Relaxed crystal structures

V2O5 (C2/c), relaxed in r2SCANh:
{"group": "C2/c", "cell": {"a": 11.789, "b": 4.633, "c": 5.341, "beta": 103.91}, "sites": [["V", "8f", 0.1414, 0.2386, 0.2386], ["O", "4e", 0, 0.1157, 0.25], ["O", "8f", 0.1094, 0.436, 0.9826], ["O", "8f", 0.2962, 0.4322, 0.3675]]}

Ti2V2O9 (C2/c), relaxed in r2SCAN+U:
{"group": "C2/c", "cell": {"a": 22.525, "b": 4.671, "c": 5.411, "beta": 108.7}, "sites": [["V", "8f", 0.076, 0.2444, 0.266], ["Ti", "8f", 0.1925, 0.2597, 0.7722], ["O", "4e", 0, 0.1165, 0.25], ["O", "8f", 0.0584, 0.4425, 0.0058], ["O", "8f", 0.1107, 0.0566, 0.6717], ["O", "8f", 0.1591, 0.4239, 0.4283], ["O", "8f", 0.2261, 0.0681, 0.1131]]}

Ti3V2O11 (C2/c), relaxed in r2SCAN+U:
{"group": "C2/c", "cell": {"a": 26.598, "b": 4.662, "c": 5.42, "beta": 98.72}, "sites": [["V", "8f", 0.0617, 0.2462, 0.2104], ["Ti", "8f", 0.1559, 0.2542, 0.6291], ["Ti", "4c", 0.25, 0.25, 0], ["O", "4e", 0, 0.117, 0.25], ["O", "8f", 0.0472, 0.4425, 0.9624], ["O", "8f", 0.0897, 0.0563, 0.5902], ["O", "8f", 0.1288, 0.4254, 0.3118], ["O", "8f", 0.1836, 0.0648, 0.9446], ["O", "8f", 0.2221, 0.4357, 0.6865]]}

Ti4GeV2O15 (C2/c), relaxed in r2SCAN+U:
{"group": "C2/c", "cell": {"a": 37.116, "b": 4.615, "c": 5.397, "beta": 102.95}, "sites": [["V", "8f", 0.0448, 0.2454, 0.2359], ["Ti", "8f", 0.1139, 0.255, 0.6898], ["Ti", "8f", 0.1831, 0.2469, 0.0799], ["Ge", "4d", 0.25, 0.25, 0.5], ["O", "4e", 0, 0.1127, 0.25], ["O", "8f", 0.0343, 0.4441, 0.9814], ["O", "8f", 0.0656, 0.0565, 0.6245], ["O", "8f", 0.0939, 0.426, 0.3609], ["O", "8f", 0.1346, 0.0641, 0.0153], ["O", "8f", 0.1621, 0.4363, 0.7703], ["O", "8f", 0.2039, 0.0685, 0.4215], ["O", "8f", 0.2308, 0.4468, 0.1847]]}

V4O9 (C2/c), relaxed in r2SCAN+U:
{"group": "C2/c", "cell": {"a": 22.476, "b": 4.565, "c": 5.333, "beta": 107.43}, "sites": [["V", "8f", 0.0757, 0.2405, 0.2674], ["V", "8f", 0.1928, 0.2643, 0.7866], ["O", "4e", 0, 0.104, 0.25], ["O", "8f", 0.0584, 0.4476, 0.0061], ["O", "8f", 0.1119, 0.0572, 0.6653], ["O", "8f", 0.1599, 0.4342, 0.4199], ["O", "8f", 0.2256, 0.0587, 0.1074]]}

VO2 (P21/c), no spin, relaxed in r2SCAN+U:
{"group": "P2_1/c", "cell": {"a": 5.587, "b": 4.556, "c": 5.386, "beta": 121.96}, "sites": [["V", "4e", 0.2335, 0.975, 0.031], ["O", "4e", 0.1085, 0.2172, 0.2128], ["O", "4e", 0.4003, 0.7021, 0.3012]]}

Ti6TaV3O22 (P1), relaxed in r2SCAN+U:
{"group": "P1", "cell": {"a": 13.676, "b": 4.678, "c": 5.425, "alpha": 89.7, "beta": 98.57, "gamma": 80.51}, "sites": [["Ta", "1a", 0.1222, 0.1748, 0.2326], ["V", "1a", 0.8691, 0.3161, 0.2916], ["V", "1a", 0.8691, 0.823, 0.7868], ["V", "1a", 0.1138, 0.6909, 0.7309], ["Ti", "1a", 0.312, 0.0951, 0.6367], ["Ti", "1a", 0.6842, 0.4128, 0.8713], ["Ti", "1a", 0.6832, 0.9135, 0.3748], ["Ti", "1a", 0.3137, 0.5793, 0.12], ["Ti", "1a", 0.5, 0, -0.0011], ["Ti", "1a", 0.4958, 0.5022, 0.4992], ["O", "1a", 0.9897, 0.1164, 0.2458], ["O", "1a", -0.0015, 0.8936, 0.7461], ["O", "1a", 0.0948, 0.4109, 0.9473], ["O", "1a", 0.9023, 0.4952, 0.5362], ["O", "1a", 0.9029, 0.6132, 0.033], ["O", "1a", 0.0927, 0.5167, 0.4676], ["O", "1a", 0.1817, 0.9645, 0.5874], ["O", "1a", 0.8176, 0.1485, 0.9074], ["O", "1a", 0.8167, 0.0377, 0.4134], ["O", "1a", 0.1838, 0.8382, 0.0777], ["O", "1a", 0.2624, 0.2948, 0.3182], ["O", "1a", 0.7416, 0.5547, 0.1864], ["O", "1a", 0.7419, 0.7057, 0.6902], ["O", "1a", 0.2661, 0.4294, 0.8145], ["O", "1a", 0.3715, 0.8732, 0.9463], ["O", "1a", 0.6331, 0.2465, 0.5568], ["O", "1a", 0.6329, 0.1188, 0.0562], ["O", "1a", 0.3709, 0.7449, 0.4446], ["O", "1a", 0.4474, 0.2074, 0.6872], ["O", "1a", 0.5569, 0.6559, 0.8132], ["O", "1a", 0.5571, 0.7835, 0.3133], ["O", "1a", 0.4468, 0.3362, 0.1866]]}

Ti4SnV2O15 (C2/c), relaxed in r2SCAN+U:
{"group": "C2/c", "cell": {"a": 37.542, "b": 4.674, "c": 5.487, "beta": 102.78}, "sites": [["V", "8f", 0.0442, 0.247, 0.2308], ["Ti", "8f", 0.1116, 0.257, 0.6806], ["Ti", "8f", 0.1788, 0.2404, 0.0703], ["Sn", "4d", 0.25, 0.25, 0.5], ["O", "4e", 0, 0.1182, 0.25], ["O", "8f", 0.0338, 0.4436, 0.9816], ["O", "8f", 0.0644, 0.054, 0.6224], ["O", "8f", 0.0922, 0.4267, 0.3581], ["O", "8f", 0.1316, 0.0625, 0.0045], ["O", "8f", 0.1588, 0.4374, 0.7641], ["O", "8f", 0.1991, 0.0537, 0.4001], ["O", "8f", 0.2273, 0.4306, 0.1633]]}

Ti3V2O11 (C2), relaxed in r2SCAN+U:
{"group": "C2", "cell": {"a": 5.353, "b": 5.334, "c": 13.01, "beta": 90.25}, "sites": [["Ti", "2a", 0, 0.01, 0], ["Ti", "4c", 0.7559, 0.2564, 0.1852], ["V", "4c", 0.9439, 0.549, 0.366], ["O", "4c", 0.7503, 0.2601, 0.0323], ["O", "4c", 0.0014, 0.0106, 0.1527], ["O", "4c", -0.0014, 0.5141, 0.2172], ["O", "4c", 0.7407, 0.2747, 0.338], ["O", "4c", 0.2427, 0.2698, 0.3664], ["O", "2b", 0, 0.5197, 0.5]]}

Ti3V2O11 (C2/c), relaxed in r2SCAN+U:
{"group": "C2/c", "cell": {"a": 27.031, "b": 4.571, "c": 5.493, "beta": 102.76}, "sites": [["V", "8f", 0.0616, 0.2498, 0.2461], ["Ti", "8f", 0.1563, 0.2562, 0.7153], ["Ti", "4d", 0.25, 0.25, 0.5], ["O", "4e", 0, 0.1033, 0.25], ["O", "8f", 0.0458, 0.4675, 1.0083], ["O", "8f", 0.0922, 0.0328, 0.6165], ["O", "8f", 0.1266, 0.4567, 0.3802], ["O", "8f", 0.1875, 0.0203, 0.4567], ["O", "8f", 0.2192, 0.4681, 0.7328]]}
